Relaxed surfaces of CrGaB (Cmcm)

Miller indices refer to the conventional cell with roughly a = 3.0 Å, b = 14.4 Å, c = 3.0 Å. A slab's termination, or an adsorbate's site, needn't be the most stable one. Unless it was free, the lattice is the bulk crystal's, which may come from another functional.

A (010) slab (8 B, 8 Cr and 8 Ga atoms), relaxed in RPBE:
24
Lattice="3.0798 0 0 0 6.047 0 0 0 26.5391" pbc="T T F"
Ga 0 0.756 7.038
Ga 0 3.779 7.038
Cr 1.54 2.268 8.702
Cr 1.54 5.291 8.702
B 0 0.756 9.363
B 0 3.779 9.363
B 0 2.268 10.247
B 0 5.291 10.247
Cr 1.54 0.756 10.964
Cr 1.54 3.779 10.964
Ga 0 2.268 12.49
Ga 0 5.291 12.49
Ga 1.54 0.756 14.049
Ga 1.54 3.779 14.049
Cr 0 2.268 15.575
Cr 0 5.291 15.575
B 1.54 0.756 16.292
B 1.54 3.779 16.292
B 1.54 2.268 17.176
B 1.54 5.291 17.176
Cr 0 0.756 17.837
Cr 0 3.779 17.837
Ga 1.54 2.268 19.501
Ga 1.54 5.291 19.501

A (010) slab with CO added as an adsorbate (16 B, 1 C, 16 Cr, 16 Ga and 1 O atoms), relaxed in RPBE with the first 24 atoms held:
50
Lattice="-6.1596 0 0 -3.0798 -6.047 0 0 0 26.5391" pbc="T T F"
Ga -6.16 -5.291 5.788
Ga -3.08 -5.291 5.788
Ga -6.16 -2.268 5.788
Ga -3.08 -2.268 5.788
Cr -7.699 -3.779 7.452
Cr -4.62 -3.779 7.452
Cr -4.62 -0.756 7.452
Cr -1.54 -0.756 7.452
B -6.16 -5.291 8.113
B -3.08 -5.291 8.113
B -6.16 -2.268 8.113
B -3.08 -2.268 8.113
B -6.16 -3.779 8.997
B -3.08 -3.779 8.997
B -6.16 -0.756 8.997
B -3.08 -0.756 8.997
Cr -7.699 -5.291 9.714
Cr -4.62 -5.291 9.714
Cr -4.62 -2.268 9.714
Cr -1.54 -2.268 9.714
Ga -6.16 -3.779 11.24
Ga -3.08 -3.779 11.24
Ga -6.16 -0.756 11.24
Ga -3.08 -0.756 11.24
Ga -7.7 -5.292 12.805
Ga -4.619 -5.292 12.805
Ga -4.62 -2.268 12.805
Ga -1.54 -2.268 12.805
Cr -6.16 -3.782 14.325
Cr -3.08 -3.778 14.325
Cr -6.16 -0.757 14.329
Cr -3.08 -0.757 14.332
B -7.695 -5.296 15.052
B -4.624 -5.295 15.052
B -4.615 -2.265 15.052
B -1.544 -2.265 15.052
B -7.7 -3.78 15.922
B -4.619 -3.78 15.922
B -4.621 -0.757 15.944
B -1.539 -0.757 15.944
Cr -6.16 -5.308 16.603
Cr -3.08 -5.3 16.585
Cr -6.159 -2.261 16.585
Cr -3.08 -2.252 16.603
Ga -7.699 -3.78 18.202
Ga -4.62 -3.78 18.202
Ga -4.632 -0.756 18.382
Ga -1.527 -0.756 18.383
C -6.158 -0.757 20.006
O -6.158 -0.755 21.184

A (010) slab with CO added as an adsorbate (16 B, 1 C, 16 Cr, 16 Ga and 1 O atoms), relaxed in RPBE with the first 24 atoms held:
50
Lattice="-6.1596 0 0 -3.0798 -6.047 0 0 0 26.5391" pbc="T T F"
Ga -6.16 -5.291 5.788
Ga -3.08 -5.291 5.788
Ga -6.16 -2.268 5.788
Ga -3.08 -2.268 5.788
Cr -7.699 -3.779 7.452
Cr -4.62 -3.779 7.452
Cr -4.62 -0.756 7.452
Cr -1.54 -0.756 7.452
B -6.16 -5.291 8.113
B -3.08 -5.291 8.113
B -6.16 -2.268 8.113
B -3.08 -2.268 8.113
B -6.16 -3.779 8.997
B -3.08 -3.779 8.997
B -6.16 -0.756 8.997
B -3.08 -0.756 8.997
Cr -7.699 -5.291 9.714
Cr -4.62 -5.291 9.714
Cr -4.62 -2.268 9.714
Cr -1.54 -2.268 9.714
Ga -6.16 -3.779 11.24
Ga -3.08 -3.779 11.24
Ga -6.16 -0.756 11.24
Ga -3.08 -0.756 11.24
Ga -7.699 -5.288 12.806
Ga -4.62 -5.288 12.803
Ga -4.62 -2.271 12.806
Ga -1.54 -2.271 12.803
Cr -6.16 -3.779 14.344
Cr -3.08 -3.779 14.344
Cr -6.156 -0.756 14.324
Cr -3.083 -0.756 14.324
B -4.62 -5.279 15.048
B -1.54 -2.28 15.048
B -7.699 -5.292 15.056
B -4.62 -2.267 15.056
B -4.62 -0.756 15.935
B -1.54 -0.756 15.88
B -7.699 -3.787 15.955
B -4.62 -3.772 15.955
Cr -6.155 -5.308 16.599
Cr -3.085 -5.308 16.599
Cr -6.165 -2.251 16.599
Cr -3.075 -2.251 16.599
Ga -4.62 -0.756 18.25
Ga -1.54 -0.756 18.202
Ga -7.699 -3.775 18.304
Ga -4.62 -3.784 18.304
C -1.54 -0.756 20.317
O -1.54 -0.756 21.466
